Relaxed structures from a DFT study of interstitial F at the 1/2⟨110⟩ 60° dislocation in Rh (Fm-3m)

They can include metastable forms and reference structures, such as a clean host or a free molecule. Learned potentials proposed many of the starting structures, and made any amorphous part.

The defect in the dipole's cell (FRh630), relaxed in PBEsol with the first 414 atoms held:
631
Lattice="40.6923 0 -0.6684 1.2043 26.2167 0.6924 0 0 8.0214" pbc="T T T"
Rh 39.639 9.877 -0.299
Rh 22.783 5.244 -0.15
Rh 38.204 7.618 -0.202
Rh 35.098 9.699 -0.171
Rh 36.579 11.949 -0.233
Rh 35.337 3.162 -0.056
Rh 27.461 5.187 -0.125
Rh 32.133 5.243 -0.098
Rh 36.815 5.379 -0.078
Rh 24.398 7.395 -0.107
Rh 29.011 7.377 -0.102
Rh 19.806 7.525 -0.113
Rh 33.62 7.463 -0.122
Rh 25.966 9.565 -0.075
Rh 30.534 9.587 -0.102
Rh 21.406 9.667 -0.066
Rh 38.6 1.124 0.007
Rh 40.088 3.338 0.003
Rh 2.021 7.829 0.24
Rh 0.868 5.543 0.703
Rh 38.303 25.131 0.701
Rh 2.701 1.299 0.774
Rh 40.088 20.876 0.786
Rh 41.566 23.092 0.764
Rh 7.524 1.367 0.937
Rh 4.237 3.482 0.891
Rh 40.325 14.306 0.942
Rh 38.699 18.637 0.91
Rh 12.33 1.321 1.006
Rh 9.119 3.534 1.036
Rh 40.47 7.722 1.049
Rh 38.845 12.043 1.031
Rh 37.264 16.377 1.008
Rh 18.78 3.206 1.115
Rh 13.991 3.427 1.091
Rh 5.761 5.64 1.101
Rh 37.373 9.78 1.11
Rh 35.793 14.118 1.095
Rh 29.797 5.202 1.227
Rh 20.435 5.313 1.179
Rh 34.471 5.305 1.249
Rh 15.682 5.508 1.171
Rh 10.679 5.668 1.161
Rh 22.096 7.448 1.227
Rh 26.704 7.371 1.234
Rh 31.317 7.41 1.23
Rh 35.918 7.533 1.186
Rh 17.535 7.624 1.223
Rh 13.092 7.872 1.235
Rh 32.817 9.634 1.207
Rh 34.31 11.87 1.167
Rh 36.211 1.033 1.312
Rh 32.972 3.09 1.255
Rh 37.709 3.246 1.306
Rh 39.172 5.462 1.281
Rh 8.712 7.89 1.279
Rh 23.683 9.601 1.267
Rh 28.251 9.561 1.252
Rh 19.139 9.757 1.275
Rh 14.644 9.988 1.295
Rh 10.167 10.113 1.344
Rh 16.198 12.118 1.341
Rh 4.257 7.856 1.431
Rh 5.706 10.07 1.444
Rh 7.198 12.293 1.428
Rh 11.697 12.292 1.371
Rh 17.765 14.255 1.383
Rh 13.247 14.443 1.402
Rh 8.709 14.504 1.432
Rh 14.805 16.59 1.442
Rh 2.382 25.305 1.436
Rh 2.685 12.212 1.54
Rh 4.172 14.444 1.496
Rh 1.112 16.556 1.548
Rh 5.676 16.668 1.478
Rh 10.244 16.691 1.451
Rh 2.59 18.792 1.498
Rh 7.199 18.879 1.478
Rh 11.812 18.861 1.483
Rh 4.077 21.012 1.474
Rh 13.427 21.012 1.526
Rh 8.749 21.069 1.501
Rh 5.6 23.218 1.488
Rh 7.151 25.407 1.544
Rh 1.209 9.975 1.613
Rh 15.054 23.141 1.586
Rh 10.326 23.24 1.551
Rh 11.919 25.398 1.622
Rh 16.687 25.248 1.658
Rh 0.304 1.219 2.051
Rh 1.797 3.434 2.077
Rh 37.731 20.793 2.1
Rh 39.194 23.009 2.075
Rh 40.692 25.222 2.07
Rh 5.11 1.342 2.204
Rh 40.986 18.722 2.196
Rh 9.931 1.367 2.315
Rh 6.673 3.512 2.323
Rh 3.327 5.594 2.303
Rh 41.111 12.137 2.288
Rh 39.531 16.474 2.272
Rh 14.732 1.227 2.363
Rh 16.392 3.313 2.441
Rh 11.568 3.517 2.406
Rh 39.639 9.877 2.374
Rh 36.579 11.949 2.441
Rh 38.059 14.212 2.351
Rh 22.783 5.244 2.524
Rh 27.461 5.187 2.549
Rh 18.073 5.403 2.511
Rh 13.223 5.612 2.504
Rh 8.193 5.663 2.482
Rh 38.204 7.618 2.472
Rh 35.098 9.699 2.502
Rh 35.337 3.162 2.617
Rh 32.133 5.243 2.576
Rh 36.815 5.379 2.596
Rh 24.398 7.395 2.567
Rh 29.011 7.377 2.572
Rh 19.806 7.525 2.561
Rh 33.62 7.463 2.552
Rh 15.296 7.746 2.563
Rh 10.905 7.923 2.589
Rh 25.966 9.565 2.599
Rh 30.534 9.587 2.572
Rh 21.406 9.667 2.608
Rh 16.886 9.868 2.619
Rh 38.6 1.124 2.681
Rh 40.088 3.338 2.677
Rh 6.492 7.859 2.666
Rh 7.936 10.096 2.723
Rh 12.404 10.082 2.652
Rh 18.446 12.002 2.666
Rh 13.949 12.223 2.691
Rh 9.446 12.31 2.731
Rh 15.511 14.36 2.73
Rh 4.946 12.263 2.812
Rh 6.442 14.485 2.795
Rh 10.978 14.492 2.751
Rh 3.393 16.621 2.843
Rh 7.96 16.694 2.798
Rh 12.528 16.655 2.783
Rh 4.893 18.845 2.82
Rh 14.114 18.809 2.823
Rh 9.506 18.885 2.816
Rh 1.739 20.95 2.801
Rh 6.413 21.054 2.822
Rh 3.238 23.165 2.794
Rh 4.764 25.371 2.82
Rh 2.021 7.829 2.913
Rh 3.464 10.04 2.855
Rh 1.901 14.385 2.884
Rh 11.086 21.055 2.852
Rh 7.963 23.243 2.859
Rh 12.687 23.206 2.908
Rh 9.538 25.418 2.928
Rh 14.3 25.339 2.979
Rh 2.701 1.299 3.447
Rh 0.868 5.543 3.376
Rh 41.566 23.092 3.438
Rh 38.303 25.131 3.375
Rh 40.088 20.876 3.459
Rh 7.524 1.367 3.611
Rh 4.237 3.482 3.565
Rh 40.325 14.306 3.616
Rh 38.699 18.637 3.584
Rh 12.33 1.321 3.679
Rh 9.119 3.534 3.71
Rh 40.47 7.722 3.722
Rh 38.845 12.043 3.705
Rh 37.264 16.377 3.682
Rh 18.78 3.206 3.788
Rh 13.991 3.427 3.765
Rh 15.682 5.508 3.845
Rh 5.761 5.64 3.775
Rh 10.679 5.668 3.835
Rh 37.373 9.78 3.784
Rh 34.31 11.87 3.84
Rh 35.793 14.118 3.769
Rh 32.972 3.09 3.929
Rh 29.797 5.202 3.901
Rh 20.435 5.313 3.852
Rh 34.471 5.305 3.923
Rh 22.096 7.448 3.901
Rh 26.704 7.371 3.908
Rh 31.317 7.41 3.904
Rh 35.918 7.533 3.86
Rh 17.535 7.624 3.897
Rh 13.092 7.872 3.909
Rh 23.683 9.601 3.941
Rh 28.251 9.561 3.926
Rh 32.817 9.634 3.881
Rh 19.139 9.757 3.949
Rh 36.211 1.033 3.985
Rh 37.709 3.246 3.98
Rh 39.172 5.462 3.955
Rh 8.712 7.89 3.953
Rh 14.644 9.988 3.969
Rh 10.167 10.113 4.018
Rh 16.198 12.118 4.015
Rh 11.697 12.292 4.044
Rh 4.257 7.856 4.105
Rh 5.706 10.07 4.117
Rh 7.198 12.293 4.102
Rh 17.765 14.255 4.057
Rh 13.247 14.443 4.076
Rh 8.709 14.504 4.106
Rh 14.805 16.59 4.116
Rh 10.244 16.691 4.125
Rh 4.077 21.012 4.148
Rh 2.382 25.305 4.11
Rh 2.685 12.212 4.213
Rh 4.172 14.444 4.17
Rh 1.112 16.556 4.222
Rh 5.676 16.668 4.152
Rh 2.59 18.792 4.172
Rh 7.199 18.879 4.152
Rh 11.812 18.861 4.156
Rh 13.427 21.012 4.2
Rh 8.749 21.069 4.175
Rh 5.6 23.218 4.161
Rh 10.326 23.24 4.225
Rh 7.151 25.407 4.217
Rh 1.209 9.975 4.286
Rh 15.054 23.141 4.26
Rh 16.687 25.248 4.332
Rh 11.919 25.398 4.295
Rh 0.304 1.219 4.725
Rh 39.194 23.009 4.749
Rh 40.692 25.222 4.744
Rh 1.797 3.434 4.751
Rh 37.731 20.793 4.774
Rh 5.11 1.342 4.877
Rh 39.531 16.474 4.946
Rh 40.986 18.722 4.87
Rh 14.732 1.227 5.036
Rh 9.931 1.367 4.989
Rh 6.672 3.512 4.996
Rh 3.327 5.594 4.977
Rh 39.639 9.877 5.048
Rh 41.111 12.137 4.962
Rh 38.059 14.212 5.025
Rh 16.392 3.313 5.115
Rh 11.568 3.517 5.079
Rh 38.204 7.618 5.146
Rh 36.579 11.949 5.114
Rh 22.783 5.244 5.198
Rh 27.461 5.187 5.223
Rh 32.133 5.243 5.25
Rh 18.073 5.403 5.184
Rh 13.223 5.612 5.177
Rh 8.193 5.663 5.156
Rh 24.398 7.395 5.241
Rh 29.011 7.377 5.246
Rh 19.806 7.525 5.234
Rh 33.62 7.463 5.226
Rh 15.296 7.746 5.237
Rh 30.534 9.587 5.246
Rh 35.098 9.699 5.176
Rh 35.337 3.162 5.291
Rh 40.088 3.338 5.35
Rh 36.815 5.379 5.27
Rh 6.492 7.859 5.34
Rh 10.905 7.923 5.263
Rh 25.966 9.565 5.272
Rh 21.406 9.667 5.282
Rh 16.886 9.868 5.293
Rh 12.404 10.082 5.325
Rh 18.446 12.002 5.34
Rh 38.6 1.124 5.354
Rh 7.936 10.096 5.397
Rh 13.949 12.223 5.365
Rh 9.446 12.31 5.404
Rh 15.511 14.36 5.403
Rh 10.978 14.492 5.425
Rh 3.464 10.04 5.529
Rh 4.946 12.263 5.486
Rh 6.442 14.485 5.469
Rh 3.393 16.621 5.517
Rh 7.96 16.694 5.472
Rh 12.528 16.655 5.456
Rh 4.893 18.845 5.494
Rh 14.114 18.809 5.497
Rh 9.506 18.885 5.49
Rh 1.739 20.95 5.475
Rh 6.413 21.054 5.496
Rh 11.086 21.055 5.526
Rh 3.238 23.165 5.468
Rh 7.963 23.243 5.533
Rh 4.764 25.371 5.494
Rh 2.021 7.829 5.587
Rh 1.901 14.385 5.557
Rh 12.687 23.206 5.582
Rh 9.538 25.418 5.602
Rh 14.3 25.339 5.653
Rh 0.868 5.543 6.05
Rh 38.303 25.131 6.049
Rh 2.701 1.299 6.121
Rh 40.088 20.876 6.133
Rh 41.566 23.092 6.112
Rh 4.237 3.482 6.239
Rh 7.524 1.367 6.284
Rh 40.325 14.306 6.29
Rh 38.699 18.637 6.258
Rh 12.33 1.321 6.353
Rh 13.991 3.427 6.438
Rh 9.119 3.534 6.383
Rh 5.761 5.64 6.449
Rh 40.47 7.722 6.396
Rh 38.845 12.043 6.378
Rh 35.793 14.118 6.442
Rh 37.264 16.377 6.356
Rh 18.78 3.206 6.462
Rh 20.435 5.313 6.526
Rh 15.682 5.508 6.518
Rh 10.679 5.668 6.509
Rh 35.918 7.533 6.533
Rh 37.373 9.78 6.457
Rh 34.31 11.87 6.514
Rh 32.972 3.09 6.603
Rh 29.797 5.202 6.575
Rh 34.471 5.305 6.596
Rh 39.172 5.462 6.629
Rh 22.096 7.448 6.574
Rh 26.704 7.371 6.581
Rh 31.317 7.41 6.577
Rh 17.535 7.624 6.571
Rh 8.712 7.89 6.627
Rh 13.092 7.872 6.583
Rh 23.683 9.601 6.614
Rh 28.251 9.561 6.599
Rh 32.817 9.634 6.554
Rh 19.139 9.757 6.622
Rh 14.644 9.988 6.643
Rh 36.211 1.033 6.659
Rh 37.709 3.246 6.654
Rh 10.167 10.113 6.691
Rh 16.198 12.118 6.689
Rh 11.697 12.292 6.718
Rh 17.765 14.255 6.731
Rh 4.257 7.856 6.778
Rh 5.706 10.071 6.791
Rh 7.198 12.293 6.775
Rh 4.172 14.444 6.843
Rh 13.247 14.443 6.75
Rh 8.709 14.504 6.78
Rh 14.805 16.59 6.79
Rh 5.676 16.668 6.826
Rh 10.244 16.691 6.799
Rh 2.59 18.792 6.846
Rh 7.199 18.879 6.826
Rh 11.812 18.861 6.83
Rh 4.077 21.012 6.821
Rh 8.749 21.069 6.848
Rh 5.6 23.218 6.835
Rh 2.382 25.305 6.784
Rh 2.685 12.212 6.887
Rh 1.112 16.556 6.895
Rh 13.427 21.012 6.874
Rh 15.054 23.141 6.934
Rh 10.326 23.24 6.898
Rh 7.151 25.407 6.891
Rh 1.209 9.975 6.96
Rh 16.687 25.248 7.006
Rh 11.919 25.398 6.969
Rh 0.304 1.219 7.398
Rh 1.797 3.434 7.424
Rh 37.731 20.793 7.447
Rh 39.194 23.009 7.422
Rh 40.692 25.222 7.417
Rh 40.986 18.722 7.544
Rh 5.11 1.342 7.551
Rh 41.111 12.137 7.635
Rh 39.531 16.474 7.62
Rh 14.732 1.227 7.71
Rh 9.931 1.367 7.662
Rh 6.672 3.512 7.67
Rh 3.327 5.594 7.651
Rh 38.059 14.212 7.698
Rh 16.392 3.313 7.788
Rh 11.568 3.517 7.753
Rh 8.193 5.663 7.829
Rh 18.073 5.403 7.858
Rh 13.223 5.612 7.851
Rh 15.296 7.746 7.911
Rh 10.905 7.924 7.936
Rh 6.492 7.859 8.014
Rh 16.886 9.868 7.967
Rh 12.404 10.082 7.999
Rh 18.446 12.002 8.014
Rh 13.949 12.223 8.038
Rh 7.936 10.096 8.07
Rh 9.446 12.31 8.078
Rh 15.511 14.36 8.078
Rh 6.442 14.485 8.143
Rh 10.978 14.492 8.1
Rh 7.96 16.694 8.146
Rh 12.528 16.655 8.131
Rh 1.739 20.95 8.149
Rh 3.238 23.165 8.142
Rh 3.464 10.04 8.202
Rh 4.946 12.263 8.16
Rh 1.901 14.385 8.232
Rh 3.393 16.621 8.191
Rh 4.893 18.845 8.168
Rh 14.114 18.809 8.171
Rh 9.506 18.885 8.164
Rh 6.413 21.054 8.171
Rh 11.086 21.055 8.2
Rh 7.963 23.243 8.207
Rh 4.764 25.371 8.168
Rh 12.687 23.206 8.256
Rh 14.3 25.339 8.327
Rh 9.538 25.418 8.276
Rh 19.515 1.022 -0.281
Rh 24.286 0.845 -0.228
Rh 25.886 3.005 -0.164
Rh 21.157 3.117 -0.206
Rh 33.532 14.035 -0.17
Rh 29.053 0.837 -0.146
Rh 33.834 0.957 -0.055
Rh 30.608 3.038 -0.105
Rh 27.504 11.739 -0.059
Rh 32.042 11.804 -0.123
Rh 29.022 13.937 -0.056
Rh 22.961 11.816 -0.028
Rh 24.517 13.958 0.001
Rh 26.065 16.108 0.027
Rh 27.567 18.313 0.064
Rh 23.158 18.426 0.139
Rh 24.859 20.519 0.301
Rh 30.58 20.622 0.346
Rh 22.161 22.864 0.288
Rh 27.13 22.731 0.413
Rh 23.859 24.936 0.39
Rh 32.035 22.788 0.549
Rh 28.702 24.874 0.477
Rh 33.529 24.97 0.621
Rh 35.36 20.716 0.691
Rh 36.825 22.921 0.709
Rh 17.123 1.126 1.041
Rh 26.669 0.817 1.144
Rh 21.904 0.921 1.078
Rh 23.524 3.044 1.15
Rh 34.199 18.428 1.112
Rh 31.449 0.89 1.242
Rh 28.245 3.006 1.201
Rh 25.125 5.196 1.201
Rh 31.274 13.975 1.231
Rh 32.761 16.201 1.179
Rh 25.232 11.759 1.296
Rh 29.773 11.759 1.252
Rh 20.701 11.9 1.32
Rh 26.772 13.92 1.313
Rh 28.292 16.128 1.319
Rh 22.265 14.046 1.356
Rh 23.821 16.176 1.392
Rh 19.333 16.394 1.427
Rh 25.377 18.286 1.426
Rh 29.751 18.386 1.359
Rh 20.929 18.53 1.485
Rh 16.399 18.725 1.488
Rh 18.049 20.855 1.539
Rh 28.097 20.578 1.588
Rh 22.708 20.653 1.583
Rh 19.772 22.964 1.607
Rh 24.608 22.727 1.678
Rh 21.454 25.051 1.688
Rh 32.95 20.665 1.84
Rh 29.586 22.733 1.785
Rh 26.27 24.859 1.764
Rh 31.122 24.914 1.886
Rh 34.444 22.836 1.994
Rh 35.917 25.044 2.006
Rh 36.439 18.533 2.324
Rh 24.293 0.837 2.446
Rh 19.515 1.022 2.393
Rh 35.01 16.278 2.427
Rh 29.061 0.842 2.529
Rh 25.884 3.005 2.51
Rh 21.157 3.118 2.466
Rh 33.533 14.033 2.503
Rh 33.831 0.955 2.618
Rh 30.607 3.037 2.568
Rh 27.504 11.739 2.614
Rh 22.963 11.817 2.646
Rh 32.043 11.801 2.55
Rh 29.02 13.946 2.616
Rh 30.52 16.163 2.59
Rh 31.976 18.37 2.575
Rh 24.517 13.963 2.675
Rh 20.017 14.149 2.708
Rh 26.062 16.109 2.699
Rh 21.58 16.284 2.749
Rh 17.076 16.497 2.773
Rh 23.169 18.406 2.797
Rh 27.537 18.351 2.754
Rh 18.676 18.637 2.823
Rh 25.622 20.558 2.88
Rh 20.361 20.758 2.88
Rh 15.737 20.941 2.873
Rh 17.404 23.056 2.935
Rh 30.542 20.608 3.008
Rh 22.148 22.857 2.957
Rh 19.063 25.155 3.008
Rh 27.132 22.682 3.063
Rh 23.851 24.94 3.055
Rh 32.02 22.778 3.219
Rh 28.707 24.873 3.152
Rh 33.524 24.966 3.294
Rh 35.382 20.715 3.365
Rh 36.829 22.924 3.383
Rh 17.123 1.125 3.715
Rh 26.671 0.82 3.817
Rh 21.903 0.924 3.753
Rh 23.524 3.045 3.823
Rh 32.761 16.198 3.849
Rh 34.202 18.427 3.781
Rh 31.448 0.889 3.917
Rh 28.247 3.007 3.875
Rh 25.125 5.197 3.875
Rh 29.773 11.759 3.924
Rh 31.275 13.974 3.9
Rh 25.232 11.76 3.969
Rh 20.701 11.9 3.993
Rh 26.772 13.922 3.989
Rh 22.264 14.044 4.031
Rh 28.292 16.128 3.984
Rh 29.752 18.368 4.024
Rh 23.818 16.173 4.065
Rh 19.334 16.395 4.101
Rh 25.357 18.293 4.116
Rh 20.93 18.529 4.149
Rh 16.4 18.725 4.161
Rh 22.697 20.646 4.182
Rh 18.05 20.855 4.219
Rh 28.094 20.555 4.253
Rh 24.643 22.75 4.32
Rh 19.771 22.964 4.281
Rh 26.284 24.857 4.44
Rh 21.452 25.051 4.36
Rh 32.966 20.658 4.501
Rh 29.588 22.716 4.458
Rh 31.123 24.91 4.558
Rh 34.444 22.836 4.663
Rh 35.918 25.044 4.679
Rh 36.437 18.534 5
Rh 24.289 0.845 5.118
Rh 19.514 1.022 5.068
Rh 21.157 3.117 5.141
Rh 35.009 16.279 5.101
Rh 29.052 0.837 5.2
Rh 25.886 3.006 5.183
Rh 30.609 3.039 5.243
Rh 32.042 11.805 5.225
Rh 33.532 14.035 5.177
Rh 31.988 18.357 5.238
Rh 33.833 0.957 5.292
Rh 27.504 11.739 5.288
Rh 22.962 11.816 5.32
Rh 29.022 13.937 5.288
Rh 24.516 13.959 5.349
Rh 30.523 16.15 5.259
Rh 20.014 14.142 5.382
Rh 26.063 16.113 5.367
Rh 21.576 16.284 5.423
Rh 17.076 16.497 5.447
Rh 27.555 18.311 5.424
Rh 23.149 18.414 5.474
Rh 18.673 18.633 5.495
Rh 24.835 20.468 5.46
Rh 20.382 20.76 5.541
Rh 15.745 20.941 5.548
Rh 22.168 22.865 5.622
Rh 17.407 23.057 5.61
Rh 30.606 20.587 5.679
Rh 27.183 22.735 5.729
Rh 23.858 24.94 5.718
Rh 19.064 25.155 5.683
Rh 28.708 24.874 5.823
Rh 32.038 22.782 5.892
Rh 35.363 20.716 6.037
Rh 33.531 24.97 5.967
Rh 36.826 22.922 6.057
Rh 21.906 0.919 6.426
Rh 17.122 1.126 6.389
Rh 26.664 0.819 6.491
Rh 23.526 3.043 6.497
Rh 28.246 3.005 6.548
Rh 25.125 5.197 6.549
Rh 32.76 16.2 6.527
Rh 34.199 18.427 6.46
Rh 31.451 0.894 6.59
Rh 25.232 11.759 6.643
Rh 29.773 11.76 6.599
Rh 31.274 13.976 6.577
Rh 20.701 11.898 6.667
Rh 26.771 13.923 6.661
Rh 22.263 14.047 6.705
Rh 28.294 16.114 6.661
Rh 23.812 16.17 6.741
Rh 29.783 18.307 6.676
Rh 19.333 16.394 6.775
Rh 25.357 18.253 6.783
Rh 20.923 18.529 6.829
Rh 16.402 18.727 6.835
F 26.416 20.634 6.855
Rh 22.648 20.653 6.893
Rh 18.083 20.856 6.889
Rh 28.415 20.506 6.956
Rh 24.548 22.762 6.999
Rh 19.779 22.965 6.955
Rh 21.454 25.051 7.035
Rh 29.619 22.766 7.142
Rh 26.257 24.847 7.109
Rh 32.967 20.663 7.187
Rh 31.138 24.923 7.232
Rh 34.444 22.84 7.339
Rh 35.92 25.046 7.353
Rh 36.436 18.534 7.674
Rh 35.01 16.278 7.775
Rh 30.522 16.152 7.946
Rh 31.977 18.373 7.928
Rh 20.015 14.144 8.055
Rh 21.578 16.287 8.099
Rh 17.076 16.497 8.121
Rh 18.672 18.633 8.173
Rh 20.381 20.761 8.242
Rh 15.745 20.941 8.218
Rh 17.409 23.058 8.282
Rh 19.065 25.155 8.356

The defect in the perfect supercell (FRh243), relaxed in PBEsol with the first 27 atoms held:
244
Lattice="20.8401 0 1.3369 11.5778 19.6482 1.3369 0 0 8.0214" pbc="T T T"
Rh 5.403 4.366 1.337
Rh 6.947 6.549 1.337
Rh 13.122 8.733 1.337
Rh 4.631 6.549 2.674
Rh 23.156 6.549 2.674
Rh 20.068 8.733 2.674
Rh 16.981 10.916 2.674
Rh 5.403 4.366 4.011
Rh 6.947 6.549 4.011
Rh 13.122 8.733 4.011
Rh 22.384 8.733 4.011
Rh 19.296 10.916 4.011
Rh 4.631 6.549 5.348
Rh 23.156 6.549 5.348
Rh 20.068 8.733 5.348
Rh 16.981 10.916 5.348
Rh 5.403 4.366 6.685
Rh 6.947 6.549 6.685
Rh 13.122 8.733 6.685
Rh 22.384 8.733 6.685
Rh 19.296 10.916 6.685
Rh 4.631 6.549 8.021
Rh 23.156 6.549 8.021
Rh 20.068 8.733 8.021
Rh 16.981 10.916 8.021
Rh 22.384 8.733 9.358
Rh 19.296 10.916 9.358
Rh 0.002 0 0
Rh 2.321 0.001 1.335
Rh 6.945 0.002 1.337
Rh 11.571 0 1.337
Rh 16.212 0.361 1.337
Rh 3.861 2.184 1.338
Rh 8.488 2.184 1.337
Rh 13.117 2.187 1.337
Rh 17.797 2.271 1.338
Rh 10.032 4.364 1.337
Rh 14.659 4.396 1.337
Rh 11.577 6.546 1.337
Rh 16.21 6.565 1.337
Rh 8.492 8.724 1.337
Rh 10.039 10.901 1.337
Rh 14.667 10.914 1.337
Rh 11.586 13.087 1.337
Rh 13.132 15.276 1.337
Rh 0.013 0.003 2.676
Rh 4.632 0.002 2.673
Rh 9.255 0.002 2.673
Rh 13.889 0.001 2.672
Rh 18.527 0.003 2.672
Rh 1.546 2.184 2.673
Rh 6.175 2.184 2.674
Rh 10.802 2.184 2.674
Rh 20.078 2.195 2.675
Rh 15.415 2.27 2.715
Rh 3.09 4.367 2.674
Rh 7.717 4.366 2.674
Rh 12.345 4.368 2.673
Rh 16.985 4.398 2.68
Rh 21.617 4.37 2.674
Rh 9.262 6.544 2.674
Rh 13.891 6.559 2.674
Rh 18.529 6.561 2.675
Rh 6.175 8.728 2.675
Rh 10.809 8.722 2.672
Rh 15.437 8.738 2.675
Rh 24.7 8.729 2.674
Rh 7.72 10.904 2.672
Rh 12.355 10.908 2.672
Rh 21.603 10.903 2.674
Rh 26.244 10.908 2.674
Rh 9.273 13.072 2.674
Rh 13.898 13.094 2.673
Rh 18.521 13.096 2.674
Rh 23.133 13.073 2.674
Rh 27.788 13.091 2.673
Rh 24.633 15.208 2.674
Rh 10.823 15.267 2.668
Rh 15.442 15.278 2.673
Rh 20.053 15.277 2.675
Rh 29.34 15.258 2.674
Rh 25.905 17.339 2.673
Rh 12.372 17.462 2.675
Rh 16.983 17.465 2.673
Rh 21.581 17.461 2.674
Rh 30.895 17.46 2.673
F 27.74 18.044 2.674
Rh 2.324 0.002 4.011
Rh 6.942 0.002 4.01
Rh 11.566 0.001 4.014
Rh 16.213 0.004 4.003
Rh 3.862 2.184 4.011
Rh 8.487 2.184 4.011
Rh 13.114 2.19 4.015
Rh 17.759 2.192 4.013
Rh 10.032 4.364 4.011
Rh 14.656 4.398 4.021
Rh 19.3 4.374 4.013
Rh 11.577 6.546 4.011
Rh 16.207 6.563 4.013
Rh 20.842 6.551 4.011
Rh 8.491 8.724 4.011
Rh 17.753 8.736 4.012
Rh 10.043 10.891 4.007
Rh 14.666 10.917 4.011
Rh 23.925 10.909 4.011
Rh 11.587 13.084 4.008
Rh 16.209 13.097 4.011
Rh 20.831 13.092 4.011
Rh 25.464 13.082 4.012
Rh 13.134 15.277 4.008
Rh 17.749 15.28 4.012
Rh 22.356 15.266 4.017
Rh 27.012 15.273 4.008
Rh 14.683 17.464 4.005
Rh 19.286 17.464 4.013
Rh 23.84 17.456 4.051
Rh 28.737 17.335 4.231
Rh 0.014 0.003 5.345
Rh 4.633 0.002 5.348
Rh 9.253 0.001 5.347
Rh 18.532 0.007 5.348
Rh 1.547 2.184 5.349
Rh 6.176 2.184 5.348
Rh 10.805 2.181 5.348
Rh 15.434 2.202 5.348
Rh 20.074 2.188 5.348
Rh 3.09 4.367 5.347
Rh 7.718 4.366 5.348
Rh 12.346 4.371 5.348
Rh 16.983 4.378 5.348
Rh 21.615 4.369 5.348
Rh 9.262 6.544 5.348
Rh 13.886 6.575 5.348
Rh 18.526 6.556 5.348
Rh 6.175 8.726 5.348
Rh 10.809 8.723 5.348
Rh 15.437 8.742 5.348
Rh 24.699 8.729 5.348
Rh 7.721 10.902 5.348
Rh 12.352 10.909 5.348
Rh 21.61 10.913 5.348
Rh 26.244 10.91 5.347
Rh 9.282 13.05 5.347
Rh 13.896 13.095 5.347
Rh 18.521 13.097 5.348
Rh 23.151 13.092 5.349
Rh 27.788 13.08 5.348
Rh 10.838 15.256 5.347
Rh 15.438 15.28 5.348
Rh 24.694 15.272 5.349
Rh 12.394 17.46 5.348
Rh 16.976 17.465 5.346
Rh 26.241 17.457 5.341
Rh 29.366 15.202 5.377
Rh 20.055 15.279 5.351
Rh 21.578 17.461 5.358
Rh 30.954 17.453 5.376
Rh 2.321 0.002 6.685
Rh 6.944 0.001 6.685
Rh 11.566 0.002 6.681
Rh 16.212 0.004 6.69
Rh 3.861 2.184 6.684
Rh 8.488 2.183 6.685
Rh 13.115 2.191 6.681
Rh 17.758 2.192 6.685
Rh 10.032 4.364 6.685
Rh 14.656 4.398 6.674
Rh 19.3 4.373 6.682
Rh 11.577 6.547 6.685
Rh 16.207 6.562 6.683
Rh 20.842 6.552 6.684
Rh 8.492 8.723 6.685
Rh 17.753 8.737 6.684
Rh 10.042 10.891 6.689
Rh 14.665 10.917 6.685
Rh 23.927 10.911 6.685
Rh 11.587 13.084 6.687
Rh 16.207 13.097 6.685
Rh 20.835 13.095 6.685
Rh 25.469 13.089 6.685
Rh 13.133 15.275 6.687
Rh 17.744 15.279 6.685
Rh 22.375 15.274 6.685
Rh 27.01 15.269 6.684
Rh 28.588 17.442 6.683
Rh 14.682 17.463 6.69
Rh 19.267 17.464 6.685
Rh 23.908 17.462 6.684
Rh 25.477 19.642 6.685
Rh 4.632 0.001 8.022
Rh 9.255 0.002 8.022
Rh 13.888 0.001 8.023
Rh 18.526 0.003 8.023
Rh 1.548 2.184 8.022
Rh 6.174 2.184 8.022
Rh 10.802 2.184 8.021
Rh 20.079 2.195 8.021
Rh 15.415 2.269 7.98
Rh 3.09 4.367 8.022
Rh 7.717 4.366 8.022
Rh 12.345 4.368 8.022
Rh 16.985 4.398 8.016
Rh 21.617 4.371 8.021
Rh 9.262 6.544 8.022
Rh 13.891 6.559 8.021
Rh 18.528 6.56 8.021
Rh 6.175 8.729 8.022
Rh 10.809 8.722 8.024
Rh 15.437 8.738 8.021
Rh 24.7 8.729 8.021
Rh 7.721 10.904 8.023
Rh 12.354 10.908 8.023
Rh 21.61 10.914 8.021
Rh 26.244 10.91 8.023
Rh 9.273 13.071 8.021
Rh 13.897 13.094 8.022
Rh 18.521 13.097 8.021
Rh 23.151 13.092 8.02
Rh 27.789 13.08 8.019
Rh 29.369 15.203 7.992
Rh 10.823 15.267 8.027
Rh 15.44 15.278 8.024
Rh 20.055 15.28 8.019
Rh 24.693 15.271 8.021
Rh 12.372 17.462 8.021
Rh 16.977 17.465 8.024
Rh 21.579 17.462 8.011
Rh 26.24 17.456 8.03
Rh 30.957 17.454 7.993
Rh 28.736 17.334 9.137
Rh 23.838 17.456 9.319
Rh 19.312 4.396 9.358
Rh 20.849 6.562 9.358
Rh 17.753 8.737 9.358
Rh 23.925 10.908 9.358
Rh 16.21 13.096 9.358
Rh 20.832 13.092 9.357
Rh 25.464 13.083 9.357
Rh 17.75 15.28 9.358
Rh 22.355 15.267 9.354
Rh 27.012 15.275 9.359
Rh 14.672 17.465 9.358
Rh 19.285 17.465 9.357
